Relaxed structures: HfOs on amorphous ZrO2

The learned potential PET-MAD made the oxide and the electrode by melting and quenching. DFT then relaxed the atoms toward forces of 0.1 eV/Å.

A periodic stack of oxide and electrode (Hf33O84Os33Zr42), relaxed in r2SCAN:
192
Lattice="10.5 0 0 0 10.5 0 0 0 26.2502" pbc="T T T"
Zr 4.142 9.144 0.078
Zr 3.485 2.376 0.151
O 6.964 5.343 0.271
Zr 1.178 6.161 0.38
Zr 10.238 2.385 0.762
Zr 9.462 9.479 0.801
O 3.665 0.416 1.008
O 0.736 4.316 1.061
O 8.112 7.845 1.085
Zr 6.924 1.256 1.164
O 5.386 2.751 1.35
O 0.372 7.891 1.262
O 0.373 0.377 1.372
O 8.152 2.855 1.508
O 5.329 8.504 1.727
O 5.01 5.711 1.942
O 7.881 10.122 1.995
O 2.792 2.609 2.062
O 2.33 6.098 2.151
O 2.785 8.827 2.167
Zr 7.094 4.574 2.255
Zr 2.138 0.338 2.397
O 0.256 2.513 2.809
Zr 7.064 8.354 2.761
Zr 1.535 4.273 3.022
Zr 4.039 7.266 2.972
O 7.536 6.395 3.096
O 6.077 1.053 3.244
Zr 1.07 7.807 3.212
Zr 4.591 2.511 3.388
O 0.321 5.922 3.538
O 8.769 4.272 3.652
O 5.989 4.011 3.864
O 9.408 8.175 3.948
O 1.073 9.841 3.922
O 3.116 1.041 4.068
O 3.293 4.109 4.145
O 8.763 0.732 4.292
O 5.56 7.804 4.285
O 2.629 7.4 4.413
Zr 9.69 2.563 4.534
Zr 9.057 6.103 4.49
O 0.86 3.77 5
Zr 6.829 0.963 5.284
Zr 9.787 9.788 5.263
O 7.827 2.699 5.423
O 5.14 2.213 5.497
O 7.409 9.493 5.75
Zr 2.406 0.114 5.764
O 0.346 1.184 5.785
Zr 2.627 3.717 6.018
Zr 6.443 4.04 5.971
O 7.66 5.662 6.035
O 10.189 6.469 6.231
O 4.146 9.82 6.232
O 1.081 9.025 6.269
Zr 5.251 8.172 6.417
O 3.723 6.929 6.744
O 2.724 1.902 6.841
O 4.596 4.284 6.951
Zr 1.589 7.071 6.965
O 2.006 4.971 7.431
Hf 8.8 6.155 7.771
Hf 7.848 9.551 7.787
Hf 0.036 1.431 7.861
Hf 4.664 2.346 7.964
Os 10.467 9.296 8.041
Os 7.349 1.81 8.263
Hf 4.137 5.804 8.446
Os 6.366 7.668 8.913
Os 9.028 3.527 9.027
Hf 1.172 4.63 9.379
Os 1.468 7.358 9.56
Hf 5.671 0.175 9.795
Os 9.411 8.012 9.979
Hf 8.893 0.585 10.236
Hf 1.439 9.981 10.212
Os 3.235 1.571 10.334
Os 8.118 5.78 10.262
Os 4.012 8.027 10.281
Os 0.674 2.112 10.411
Os 4.045 3.763 10.403
Hf 6.686 3.169 10.677
Os 5.573 5.979 10.822
Os 2.894 5.948 11.223
Hf 7.157 8.44 11.461
Os 9.386 3.75 11.655
Os 4.308 9.766 11.915
Os 7.1 0.743 12.085
Hf 10.425 6.342 12.078
Hf 1.745 3.602 12.445
Os 9.66 9.086 12.41
Os 2.212 0.921 12.704
Hf 4.651 1.934 12.746
Hf 7.426 5.373 12.798
Hf 10.17 1.18 12.985
Os 4.827 4.533 13.022
Hf 1.869 8.751 13.023
Hf 4.83 7.303 13.36
Os 2.302 6.154 13.537
Os 7.739 7.712 13.983
Hf 7.453 2.595 14.069
Os 10.103 3.697 14.244
Hf 6.162 10.089 14.208
Os 3.584 10.138 14.701
Os 0.247 7.62 14.812
Hf 9.053 9.765 15.215
Hf 2.312 2.231 15.279
Os 6.404 5.194 15.339
Os 5.046 2.76 15.376
Os 3.815 5.142 15.37
Hf 8.997 5.828 15.46
Os 9.956 1.778 15.925
Hf 1.345 5.226 15.949
Hf 2.743 7.984 15.917
Os 1.052 10.231 15.977
Hf 6.549 7.744 16.305
Os 7.215 0.741 16.4
Hf 4.669 0.57 16.927
Hf 7.507 3.345 17.048
Hf 10.109 8.18 17.616
Os 2.64 3.532 17.68
Hf 10.37 3.62 17.748
Hf 4.974 4.95 17.697
Os 8.308 6.092 17.848
Hf 1.832 0.934 18.133
Os 7.728 9.341 18.057
Hf 9.202 0.891 18.503
O 3.636 0.121 18.768
O 6.344 3.607 18.791
O 4.851 6.444 19.094
O 0.364 8.03 19.581
O 0.555 0.43 19.664
Zr 6.827 6.934 19.786
O 6.755 8.951 19.87
O 10.332 4.059 19.966
Zr 8.217 3.695 20.088
O 8.418 1.605 20.308
Zr 4.916 3.073 20.268
Zr 1.919 3.771 20.29
O 1.755 5.854 20.303
Zr 10.154 6.18 20.265
O 5.628 1.175 20.424
O 3.164 2.063 20.712
Zr 3.541 6.731 20.658
O 2.879 8.681 20.674
O 8.147 5.731 20.836
Zr 3.837 0.108 20.851
Zr 7.272 0.062 20.956
Zr 0.825 9.422 20.992
O 6.525 3.735 21.342
O 3.783 4.598 21.254
O 9.242 9.484 21.357
O 5.499 7.088 21.479
O 2.238 0.17 22.212
O 10.297 6.308 22.297
O 5.364 10.075 22.347
O 8.87 3.45 22.701
O 1.534 3.864 22.772
O 3.273 6.696 22.77
O 7.697 0.435 23.09
O 0.713 8.739 23.059
O 4.813 2.979 23.175
Zr 6.715 4.209 23.256
Zr 5.506 7.766 23.347
Zr 3.285 4.54 23.354
Zr 9.134 9.35 23.351
O 7.489 8.114 23.555
Zr 10.165 4.99 23.746
O 10.286 0.608 23.787
Zr 5.575 1.075 23.886
O 5.338 5.618 23.916
O 8.085 5.505 23.984
Zr 8.86 2.008 24.096
Zr 2.192 7.769 24.095
Zr 1.789 0.505 24.212
O 4.012 8.849 24.196
O 6.92 2.571 24.521
O 1.623 5.818 24.574
O 3.688 1.197 24.652
O 9.883 3.32 25.188
O 9.332 8.692 25.254
O 1.993 9.451 25.419
O 3.716 4.23 25.537
Zr 7.994 6.953 25.464
O 5.819 7.584 25.52
O 9.888 6.125 25.581
O 5.896 0.277 25.784
O 1.554 1.93 25.822
O 8.784 0.954 26.145
O 3.213 7.152 26.085
Zr 4.971 5.802 26.184

A periodic stack of oxide and electrode (Hf33O84Os33Zr42), relaxed in r2SCAN:
192
Lattice="10.5 0 0 0 10.5 0 0 0 26.2945" pbc="T T T"
O 6.028 10.268 0.075
Zr 7.32 1.349 0.531
O 3.15 1.8 0.478
Zr 9.623 3.589 0.544
Zr 7.159 6.474 0.563
O 0.878 5.055 0.82
O 3.172 6.993 1.012
O 0.318 7.654 1.283
Zr 9.142 9.156 1.419
O 3.656 4.113 1.538
O 8.882 5.428 1.463
Zr 2.165 8.93 1.488
O 7.971 2.979 1.697
O 0.212 2.526 1.898
O 0.486 10.099 2.003
O 6.077 5.512 2.06
O 8.292 0.367 2.209
O 5.769 1.542 2.345
Zr 3.906 2.143 2.293
O 7.81 7.892 2.374
Zr 0.189 5.951 2.539
O 3.193 0.048 2.573
Zr 4.082 5.991 2.577
Zr 7.511 4.386 3.112
Zr 0.597 1.24 3.303
O 2.589 8.17 3.328
O 2.095 5.613 3.429
O 5.082 7.563 3.626
O 2.29 2.486 3.694
O 9.502 4.751 3.809
Zr 7.432 1.005 3.943
Zr 4.133 9.515 4.077
O 6.103 9.873 4.143
O 4.414 4.611 4.152
O 10.442 7.253 4.151
O 6.883 2.957 4.293
Zr 7.073 8.029 4.342
O 9.545 1.774 4.542
O 8.534 9.596 4.496
O 7.239 5.83 4.67
Zr 2.466 4.096 5.005
Zr 1.899 7.249 5.098
O 0.985 10.274 5.078
O 4.072 0.817 5.299
Zr 9.447 5.889 5.487
O 1.002 5.342 5.68
O 3.228 8.864 5.828
Zr 5.344 5.434 5.864
O 3.434 6.268 5.967
Zr 9.806 9.328 5.992
O 7.232 1.096 6.105
O 8.438 7.599 6.098
O 5.854 7.426 6.274
Zr 5.37 2.084 6.426
O 1.452 2.453 6.397
O 3.806 3.633 6.445
Zr 2.458 0.27 6.537
Zr 9.873 2.455 6.542
O 0.643 7.881 6.645
O 6.346 3.982 6.845
O 9.424 4.424 6.851
O 9.907 0.509 7.172
Hf 4.089 7.887 7.634
Hf 7.697 0.541 8.001
Hf 7.259 7.484 7.988
Hf 2.744 3.004 8.197
Hf 0.929 8.085 8.686
Hf 10.076 4.948 8.788
Os 4.898 1.455 8.908
Hf 6.514 3.796 8.867
Os 2.817 10.089 9.111
Os 5.702 9.401 9.178
Hf 0.144 0.553 9.34
Os 2.383 5.905 9.356
Os 8.749 2.531 9.541
Os 5.08 6.284 9.566
Os 8.843 8.908 9.581
Os 8.067 5.88 10.112
Os 1.005 3.279 10.214
Os 4.091 4.009 10.24
Hf 3.294 7.911 10.808
Hf 7.464 0.384 10.88
Hf 2.937 1.78 11.214
Hf 6.608 7.885 11.317
Os 4.591 10.257 11.362
Hf 10.134 7.219 11.459
Os 10.133 1.315 11.814
Hf 9.482 4.196 11.771
Hf 6.258 4.672 11.857
Hf 2.13 5.172 11.879
Os 7.827 2.445 12.44
Hf 1.274 9.884 12.419
Os 8.764 9.271 12.573
Hf 5.567 1.616 13.136
Os 8.02 6.439 13.146
Os 4.06 3.84 13.345
Hf 1.19 2.669 13.453
Os 1.889 7.47 13.454
Hf 4.479 9.127 13.734
Os 10.461 5.474 13.825
Os 3.182 0.954 14.057
Hf 8.857 0.856 14.39
Os 7.147 8.699 14.433
Hf 5.439 6.012 14.547
Hf 7.801 3.868 14.732
Hf 9.937 8.135 14.788
Hf 2.404 5.184 15.008
Os 1.792 9.602 15.156
Os 5.925 0.351 15.514
Os 10.422 3.395 15.65
Os 3.423 7.632 15.612
Hf 4.341 2.834 15.936
Os 7.712 6.633 16.085
Os 1.756 1.665 16.242
Os 10.2 5.776 16.45
Os 8.132 9.678 16.589
Os 7.1 2.149 16.694
Hf 3.749 10.27 16.83
Os 6.312 4.759 16.91
Os 9.481 1.566 17.028
Os 0.151 9.864 17.022
Hf 5.644 7.935 17.083
Os 3.987 5.498 17.379
Hf 1.543 7.495 17.372
Hf 1.712 4.183 17.761
Hf 8.744 4.11 17.911
Hf 8.988 7.671 18.128
O 4.958 9.424 18.523
Hf 1.356 1.188 18.794
O 2.008 7.918 19.416
O 8.86 9.225 19.608
O 1.833 4.396 19.842
Zr 3.214 6.276 19.824
Zr 6.862 9.668 19.765
O 9.025 4.074 19.933
Zr 0.373 9.145 20.048
O 3.011 1.316 20.13
Zr 4.067 3.251 20.086
Zr 3.538 9.617 20.089
O 5.976 3.051 20.279
O 9.815 6.86 20.415
O 0.308 0.79 20.59
O 4.363 7.765 20.678
O 7.606 0.707 20.95
Zr 0.151 5.061 20.93
O 6.967 8.167 21.06
O 5.181 10.441 21.054
O 4.174 5.193 21.312
Zr 7.517 3.808 21.353
O 6.899 5.678 21.748
O 2.067 9.616 21.66
O 1.724 6.33 21.904
O 3.391 2.926 22.025
Zr 9.351 0.494 22.096
O 10.034 8.992 22.065
Zr 5.443 7.025 22.238
Zr 8.615 7.126 22.218
Zr 2.082 1.32 22.253
O 8.755 2.517 22.391
O 9.221 5.047 22.396
Zr 6.217 0.828 22.517
O 1.054 3.797 22.558
O 6.263 2.892 22.948
Zr 2.948 4.735 22.98
Zr 1.46 8.08 23.012
O 0.317 1.272 23.274
O 3.564 7.864 23.344
O 7.087 7.661 23.509
O 7.873 10.468 23.451
O 10.159 7.15 23.662
O 3.129 0.785 23.777
Zr 9.984 3.288 23.829
O 4.777 5.695 23.872
O 5.454 10.111 23.933
O 3.643 3.535 24.618
Zr 5.701 3.861 24.61
O 2.211 5.622 24.885
Zr 7.09 9.19 24.956
O 9.697 4.901 25.09
O 1.557 8.079 25.072
Zr 3.707 7.318 25.284
Zr 4.253 0.546 25.455
O 8.61 2.436 25.485
O 0.758 2.919 25.473
Zr 0.118 6.624 25.586
O 5.693 2.172 25.714
O 6.924 4.934 25.676
O 5.724 7.582 25.888
O 8.643 7.7 26.055
O 8.532 10.214 26.103
Zr 2.37 3.799 26.188
O 3.417 9.357 26.223

A periodic stack of oxide and electrode (Hf33O84Os33Zr42), relaxed in r2SCAN:
192
Lattice="10.5 0 0 0 10.5 0 0 0 26.1993" pbc="T T T"
O 2.706 1.8 0.205
Zr 7.26 9.255 0.443
O 9.282 2.949 0.482
Zr 3.723 3.867 0.453
Zr 7.409 2.078 0.555
O 5.281 1.963 0.803
O 2.658 9.525 0.807
O 5.38 5.071 0.934
O 0.381 0.766 1.008
O 0.865 7.659 1.018
O 9.359 9.091 1.064
O 7.945 5.42 1.248
O 2.706 5.714 1.183
O 5.413 9.731 1.402
O 0.039 5.421 1.651
O 0.958 3.155 1.799
O 7.686 0.412 1.87
Zr 2.779 7.752 2.018
Zr 9.47 7.176 2.1
O 7.431 7.869 2.085
Zr 1.976 1.424 2.252
O 4.697 7.315 2.35
O 3.483 3.305 2.412
Zr 9.281 3.888 2.373
O 7.191 3.056 2.451
Zr 1.776 4.699 2.947
Zr 6.444 6.29 2.866
Zr 9.42 10.468 2.851
O 3.783 0.652 3.036
Zr 5.383 2.102 3.078
O 1.073 10.351 3.271
O 9.574 1.964 3.404
O 1.717 6.773 3.394
Zr 5.175 9.379 3.376
O 8.604 5.811 3.535
O 9.865 8.397 3.619
O 0.031 4.279 4.114
O 3.297 8.727 4.068
O 6.069 0.508 4.285
O 1.809 2.089 4.318
O 6.197 8.003 4.342
O 4.996 3.145 4.668
O 8.624 10.291 4.73
O 2.715 4.913 4.775
O 6.373 5.545 4.835
Zr 2.24 10.435 4.957
Zr 10.299 2.35 5.33
Zr 2.423 6.927 5.331
Zr 9.281 5.56 5.484
Zr 3.124 3.057 5.728
Zr 9.888 8.756 5.711
O 0.419 6.582 5.847
O 8.392 7.366 5.879
O 0.396 0.436 5.992
O 3.647 1.053 5.952
O 8.704 3.638 5.956
O 1.537 8.741 5.971
Zr 7.191 0.276 6.171
Zr 6.221 4.049 6.216
Zr 6.339 7.282 6.29
O 4.162 6.893 6.41
O 1.163 3.369 6.548
O 6.75 2.15 6.731
O 4.31 4.084 7.031
O 5.929 9.303 6.965
O 8.707 9.677 7.136
Os 2.936 0.727 7.814
Hf 8.406 2.921 8.044
Os 1.825 9.021 8.09
Hf 9.998 0.29 8.166
Hf 4.303 5.755 8.224
Os 7.011 5.692 8.422
Hf 1.436 3.074 8.525
Hf 4.763 9.458 8.715
Os 9.469 5.165 9.425
Hf 4.403 2.077 9.539
Os 1.35 5.352 9.87
Os 2.796 7.649 9.868
Os 7.365 1.299 9.966
Os 7.837 9.104 10.043
Hf 0.092 7.935 10.19
Hf 1.723 0.236 10.345
Os 10.036 2.393 10.393
Hf 6.845 4.084 10.487
Os 3.86 4.643 10.562
Os 8.111 6.815 10.741
Hf 5.423 6.996 10.867
Os 5.469 0.108 11.029
Os 9.547 10.476 11.122
Hf 2.006 3.244 11.622
Os 3.802 8.822 11.911
Hf 9.729 4.63 11.996
Os 5.241 2.646 12.116
Os 3.288 0.877 12.266
Hf 2.313 6.394 12.428
Hf 7.897 1.747 12.542
Os 1.248 9.085 12.507
Hf 7.031 9.057 12.549
Os 4.853 5.054 12.969
Os 7.052 6.226 13.046
Hf 0.658 1.246 13.304
Hf 9.701 7.551 13.273
Os 9.005 10.166 13.791
Os 5.553 0.405 14.049
Hf 4.846 7.694 14.175
Hf 3.463 2.532 14.323
Hf 6.321 3.385 14.585
Hf 0.917 4.253 14.618
Hf 2.96 10.101 14.712
Os 9.217 2.537 14.854
Os 3.432 5.431 14.936
Os 1.911 7.552 14.88
Hf 8.572 5.201 15.047
Hf 7.627 8.283 15.743
Os 10.286 7.165 15.87
Hf 7.402 0.84 16.004
Os 6.224 6.09 16
Hf 10.283 9.936 16.003
Os 1.462 1.384 16.057
Os 2.527 3.42 16.676
Os 5.142 9.512 16.742
Os 3.79 7.267 16.972
Os 7.265 3.284 17.079
Hf 4.641 1.496 17.232
Hf 9.886 2.997 17.274
Hf 1.45 5.757 17.316
Hf 4.646 4.719 17.534
Hf 2.466 9.418 17.521
Os 8.676 5.612 17.644
Hf 9.656 8.029 18.279
Os 7.566 9.559 18.346
Hf 6.513 7.213 18.56
O 6.123 3.677 18.819
O 4.577 1.501 19.331
O 1.393 6.023 19.323
O 4.052 4.997 19.575
Zr 3.281 6.927 19.585
O 2.657 9.427 19.572
Zr 4.946 9.933 19.714
Zr 7.894 4.493 19.806
O 10.416 8.316 20.202
O 5.048 7.823 20.291
O 6.88 9.988 20.324
Zr 4.792 3.294 20.42
O 6.995 6.221 20.471
Zr 0.942 10.128 20.539
O 9.613 4.227 20.966
Zr 0.323 6.153 21.015
Zr 8.469 8.881 21.044
O 1.305 1.56 21.171
O 6.466 3.379 21.539
O 2.066 7.155 21.571
O 4.378 0.025 21.749
O 9.544 10.38 21.809
Zr 0.243 2.981 22.145
Zr 5.825 6.598 22.141
O 9.347 7.093 22.108
O 3.946 2.706 22.219
O 4.404 5.243 22.197
O 1.26 4.71 22.254
O 1.791 9.727 22.267
O 7.156 8.493 22.669
Zr 2.872 0.918 22.926
O 7.048 0.953 23.101
O 4.639 7.966 23.086
Zr 5.603 9.855 23.243
Zr 2.607 8.05 23.317
Zr 2.983 4.379 23.431
Zr 5.938 2.72 23.454
O 1.795 2.545 23.641
O 9.636 2.443 23.718
O 6.986 5.843 23.651
Zr 8.985 0.481 23.781
Zr 8.62 7.241 24.004
O 4.692 1.25 24.174
O 2.699 6.182 24.335
O 3.259 9.874 24.321
O 9.247 9.073 24.589
O 0.474 0.525 24.697
O 4.529 3.905 24.726
O 1.158 8.022 24.742
O 9.779 5.957 25.018
O 7.039 3.357 25.098
O 5.779 9.627 25.22
O 1.805 4.126 25.533
O 7.981 0.553 25.584
Zr 0.614 2.345 25.735
O 7.31 7.387 25.667
Zr 6.826 5.348 25.799
Zr 1.119 6.116 25.79
Zr 4.195 0.186 26.122
Zr 0.508 9.464 26.06

A periodic stack of oxide and electrode (Hf33O84Os33Zr42), relaxed in r2SCAN:
192
Lattice="10.5 0 0 0 10.5 0 0 0 25.7224" pbc="T T T"
O 2.134 5.813 0.038
O 6.325 6.654 0.002
Zr 10.284 10.074 0.024
O 8.247 10.417 0.14
Zr 7.193 8.668 0.215
Zr 6.831 1.658 0.378
O 8.563 2.975 0.392
Zr 3.573 9.605 0.514
Zr 4.267 6.079 0.709
O 8.945 7.808 0.943
O 0.401 3.874 1.109
O 10.477 1.392 1.19
O 5.122 1.867 1.375
O 3.716 7.877 1.714
O 2.809 0.33 1.834
O 3.479 4.378 1.766
O 0.625 6.75 1.943
O 0.255 9.458 1.924
O 7.897 4.812 1.996
O 6.305 9.031 2.153
O 7.645 1.508 2.339
Zr 1.513 4.993 2.302
O 5.48 6.134 2.445
Zr 9.123 3.091 2.482
Zr 4.046 2.61 2.773
Zr 1.022 0.614 2.868
Zr 9.78 7.956 3.053
Zr 4.981 7.909 3.375
O 2.188 2.26 3.53
O 10.451 4.371 3.513
Zr 7.078 10.472 3.516
Zr 6.976 5.36 3.784
O 8.267 6.861 3.752
O 10.103 1.834 3.917
O 8.818 9.643 3.86
O 5.15 1.119 4.145
O 5.031 3.834 4.1
O 7.747 3.53 4.209
O 2.346 4.839 4.316
O 3.492 8.824 4.498
O 0.818 10.023 4.604
O 0.342 7.414 4.813
O 6.059 9.055 4.799
O 5.408 6.527 4.948
Zr 0.993 3.325 4.996
O 7.549 0.965 5.32
Zr 6.224 2.635 5.323
Zr 9.55 0.409 5.602
Zr 3.891 5.093 5.72
Zr 1.854 8.593 5.701
Zr 4.677 10.276 5.808
O 7.707 5.663 6.061
Zr 9.653 6.32 6.135
O 10.117 4.279 6.182
O 0.593 1.727 6.288
O 2.769 6.856 6.331
O 8.429 8.134 6.409
Zr 6.501 7.411 6.549
O 5.713 4.157 6.582
O 2.829 10.255 6.591
O 5.291 1.434 6.766
O 5.701 9.29 7.396
Hf 1.772 1.043 7.821
Hf 7.513 4.597 7.93
Hf 6.902 0.949 8.015
Os 2.929 3.678 7.95
Hf 0.097 3.767 8.104
Os 9.524 0.664 8.24
Hf 2.36 6.228 8.243
Os 5.142 5.506 8.252
Hf 8.917 8.556 8.327
Os 10.246 6.323 8.864
Hf 5.574 8.936 9.521
Os 0.796 9.425 9.501
Os 8.176 2.604 9.692
Os 7.1 6.723 9.714
Os 2.938 8.428 10.096
Os 0.462 1.673 10.294
Hf 5.354 3.616 10.25
Hf 2.141 3.919 10.389
Os 5.988 1.003 10.466
Os 4.365 6.419 10.458
Hf 8.509 10.479 10.637
Hf 3.337 0.602 10.755
Hf 9.043 4.935 10.899
Os 9.101 7.915 11.04
Hf 1.186 6.806 11.404
Hf 0.741 9.965 12.037
Os 6.788 8.722 12.17
Os 6.986 3.377 12.337
Os 1.536 2.36 12.448
Hf 6.5 6.176 12.512
Os 4.2 2.463 12.561
Hf 3.902 8.443 12.632
Hf 9.352 2.061 12.694
Hf 3.647 5.067 12.796
Hf 6.248 0.729 13.029
Os 0.506 4.578 12.973
Os 8.937 9.924 13.497
Hf 9.193 7.237 13.555
Os 2.886 0.354 13.684
Os 8.554 4.523 13.961
Os 2.152 6.775 14.012
Os 0.42 1.041 14.769
Hf 5.669 3.592 14.771
Hf 1 8.971 14.774
Os 5.095 6.669 14.856
Os 7.961 1.601 14.993
Hf 2.296 2.989 14.985
Hf 6.67 9.073 15.099
Os 4.659 0.947 15.256
Os 3.846 8.836 15.361
Hf 0.281 5.513 15.459
Os 7.413 6.251 15.648
Os 3.444 5.21 15.931
Os 9.832 7.748 16.476
Os 7.792 3.857 16.604
Hf 9.255 10.352 16.64
Os 2.162 7.41 16.715
Hf 10.134 2.7 16.903
Hf 1.999 0.398 17.133
Hf 6.405 1.541 17.113
Os 3.713 2.537 17.082
Hf 5.541 5.029 17.588
Os 7.608 8.498 17.691
Hf 5.011 8.365 17.781
Hf 1.872 4.697 17.97
O 10.452 0.814 18.082
Hf 9.156 5.773 18.061
O 0.271 3.316 18.756
O 5.16 6.684 19.012
Zr 1.091 7.782 19.046
O 6.088 1.706 19.211
O 1.788 10.019 19.228
O 0.407 5.809 19.372
O 4.911 9.663 19.384
Zr 4.133 2.61 19.584
O 5.423 4.236 19.582
O 7.919 5.373 19.634
Zr 7.452 3.351 19.664
Zr 6.928 10.306 19.804
O 2.674 4.34 19.944
O 8.495 1.33 20.113
Zr 7.098 7.138 20.066
Zr 10.488 0.39 20.228
O 2.784 7.607 20.293
Zr 0.667 3.853 20.625
O 10.299 8.88 20.563
Zr 3.325 9.707 20.627
Zr 3.99 5.896 20.733
O 3.471 1.194 21.058
O 9.116 3.658 21.124
O 7.516 8.825 21.114
O 0.956 1.923 21.309
O 5.765 6.503 21.565
O 6.484 0.47 21.818
O 6.674 3.193 21.768
O 8.782 6.721 21.825
O 9.423 0.193 22.195
O 3.895 4.282 22.223
O 1.815 9.896 22.2
Zr 8.133 1.76 22.324
Zr 9.19 8.662 22.289
O 4.391 9.067 22.35
O 0.659 4.889 22.374
O 3.446 6.706 22.64
Zr 9.074 4.996 22.749
Zr 2.323 1.372 23.027
Zr 5.476 3.561 23.382
Zr 5.415 0.021 23.474
O 4.335 1.881 23.465
Zr 2.553 8.474 23.501
O 9.23 2.994 23.615
O 7.075 5.25 23.603
Zr 5.525 6.944 23.561
Zr 2.393 5.18 23.691
O 1.193 6.945 23.697
O 6.75 8.591 23.882
O 6.893 1.546 24.011
O 1.819 3.181 24.092
O 9.737 8.589 24.303
O 3.274 10.37 24.311
O 0.656 0.903 24.444
O 4.433 5.218 24.511
O 9.521 5.462 24.829
O 4.111 7.855 24.883
Zr 0.033 2.73 25.189
O 6.182 3.591 25.44
O 1.611 8.811 25.491
Zr 0.281 7.016 25.56
O 5.582 10.213 25.608
Zr 7.641 4.929 25.703

A periodic stack of oxide and electrode (Hf33O84Os33Zr42), relaxed in r2SCAN:
192
Lattice="10.5 0 0 0 10.5 0 0 0 25.7034" pbc="T T T"
Zr 2.152 2.764 0.014
Zr 9.705 0.351 0.093
Zr 7.503 2.975 0.249
Zr 10.062 5.716 0.467
O 6.206 6.81 0.801
O 3.413 4.142 0.892
O 0.946 1.516 1.044
O 0.644 9.485 0.962
O 3.645 1.532 1.058
O 6.188 1.55 1.071
O 3.194 9.201 1.095
O 8.573 9.315 1.13
O 3.639 6.616 1.23
O 8.69 4.354 1.319
O 0.897 4.167 1.411
O 6.013 4.183 1.408
O 6.099 9.349 1.489
O 1.013 6.88 1.607
O 8.706 1.574 1.758
Zr 2.177 0.056 2.31
Zr 4.833 2.708 2.313
O 8.951 6.729 2.33
Zr 4.647 8.145 2.304
Zr 7.191 5.672 2.402
Zr 10.093 8.419 2.379
Zr 10.236 2.766 2.493
Zr 2.432 5.372 2.477
Zr 7.304 0.07 2.583
O 3.98 4.309 3.394
O 5.901 6.93 3.409
O 3.809 9.726 3.368
O 9.103 9.902 3.4
O 0.719 1.313 3.586
O 3.433 1.695 3.613
O 1.167 9.131 3.599
O 6.181 1.761 3.693
O 3.317 6.976 3.765
O 9.411 3.638 4.01
O 6.697 4.626 4.103
O 1.552 4.559 4.168
O 6.451 9.641 4.174
Zr 4.815 0.347 4.777
Zr 10.2 0.039 4.993
Zr 2.823 3.076 4.989
Zr 4.915 5.888 4.954
Zr 7.755 3.095 5.095
O 8.762 1.322 5.385
Zr 2.34 8.077 5.392
O 0.58 6.856 5.623
O 9.056 8.81 5.713
O 4.405 4.052 5.804
Zr 0.125 4.842 5.929
O 3.987 9.277 5.915
O 1.072 2.82 6.028
O 3.88 1.521 6.233
O 8.629 4.555 6.242
O 3.34 6.416 6.234
Zr 7.125 8.889 6.184
O 1.073 9.562 6.199
O 6.082 7.055 6.266
O 6.147 0.202 6.513
O 6.941 2.732 6.975
Hf 10.14 7.888 7.254
Hf 4.91 2.99 7.498
Hf 4.408 10.226 7.763
Hf 0.928 2.466 8.03
Hf 2.85 5.817 8.158
Hf 7.329 1.049 8.312
Zr 8.103 4.282 8.308
Os 1.568 9.432 8.305
Hf 5.917 6.89 8.372
Os 0.398 4.985 8.674
Os 7.752 8.83 8.893
Os 3.041 3.375 9.28
Os 3.394 8.173 9.425
Os 5.534 4.529 9.529
Os 8.791 6.661 9.498
Hf 9.941 10.329 9.657
Os 5.202 1.48 9.784
Os 9.371 2.534 9.757
Hf 2.626 0.773 10.016
Hf 0.823 7.385 10.161
Hf 5.609 9.294 10.49
Os 4.179 6.293 10.92
Hf 1.501 4.086 11.239
Os 7.633 0.368 11.349
Hf 7.051 2.941 11.28
Os 9.415 4.885 11.251
Hf 6.797 5.888 11.4
Os 4.302 3.493 11.687
Hf 8.517 8.29 11.651
Hf 2.932 8.884 12.059
Os 0.349 9.3 12.153
Hf 9.835 1.836 12.296
Os 2.036 1.307 12.44
Hf 4.791 1.009 12.815
Os 2.885 5.748 12.997
Hf 0.28 6.565 13.122
Os 5.147 7.567 13.121
Os 6.704 9.559 13.328
Os 8.331 4.225 13.499
Os 0.509 3.888 13.863
Hf 5.701 4.344 13.962
Hf 3.041 3.182 14.058
Hf 7.553 1.706 14.358
Os 2.608 7.833 14.39
Hf 9.392 9.52 14.429
Hf 7.339 6.945 14.544
Hf 2.239 0.052 14.721
Os 10.361 1.459 14.881
Os 4.697 9.402 15.314
Os 4.468 6.326 15.443
Os 9.475 5.657 15.472
Os 4.758 1.637 15.643
Hf 1.663 5.38 15.783
Os 0.558 7.985 15.785
Os 7.099 9.269 16.13
Os 2.13 2.697 16.436
Os 7.11 5.026 16.532
Hf 9.82 3.285 16.672
Os 8.414 0.729 16.754
Os 6.645 2.65 16.915
Hf 2.919 8.076 17.039
Hf 4.295 4.205 17.052
Hf 0.388 10.473 17.14
Os 3.116 0.306 17.229
Hf 9.041 7.462 17.369
Hf 6.008 7.134 17.466
Hf 5.735 0.095 17.988
O 1.554 0.591 18.791
O 10.249 3.007 18.839
Zr 1.882 2.718 18.954
Zr 8.315 1.864 19.117
O 4.191 4.676 19.119
O 2.807 7.668 19.118
O 9.662 6.717 19.266
Zr 6.343 4.447 19.401
O 1.508 4.792 19.481
O 6.202 6.594 19.475
Zr 2.746 9.65 19.724
O 4.792 9.795 19.683
O 6.809 0.703 19.801
O 8.193 3.896 19.988
Zr 9.976 4.782 20.013
Zr 2.972 5.929 20.324
O 3.33 1.943 20.497
O 0.909 9.381 20.711
O 5.822 3.011 20.9
Zr 10.1 7.876 20.944
O 8.107 8.488 20.931
Zr 5.14 0.91 20.958
Zr 6.348 7.436 21.283
O 1.373 6.753 21.47
O 4.322 7.347 21.587
O 0.098 3.894 21.732
O 3.243 10.04 21.854
O 8.805 1.108 21.98
O 2.763 4.635 21.97
O 6.561 5.539 21.997
O 9.506 6.156 22.008
O 1.192 1.571 22.062
O 5.965 9.64 22.091
Zr 2.871 2.632 22.504
Zr 8.057 9.873 22.531
O 9.931 8.949 22.732
Zr 1.195 10.125 22.657
O 4.798 1.695 22.82
Zr 6.112 3.517 22.865
O 8.126 3.642 22.862
Zr 0.948 5.364 22.958
Zr 9.854 2.481 23.095
Zr 4.208 8.691 23.134
Zr 8.133 5.777 23.519
O 7.003 7.687 23.46
O 1.413 3.463 23.957
O 4.367 3.989 24.046
O 2.3 8.955 23.985
O 0.179 0.601 24.123
O 9.786 4.812 24.34
O 2.954 1.458 24.354
O 6.551 2.11 24.376
O 3.997 7.041 24.489
O 8.086 10.093 24.557
O 6.741 4.761 24.727
O 5.248 9.647 24.681
O 1.177 6.331 24.781
Zr 4.908 1.057 24.984
O 9.198 2.287 25.093
O 8.706 6.974 25.278
Zr 4.829 5.384 25.484
Zr 7.165 8.433 25.491
Zr 2.317 7.773 25.661
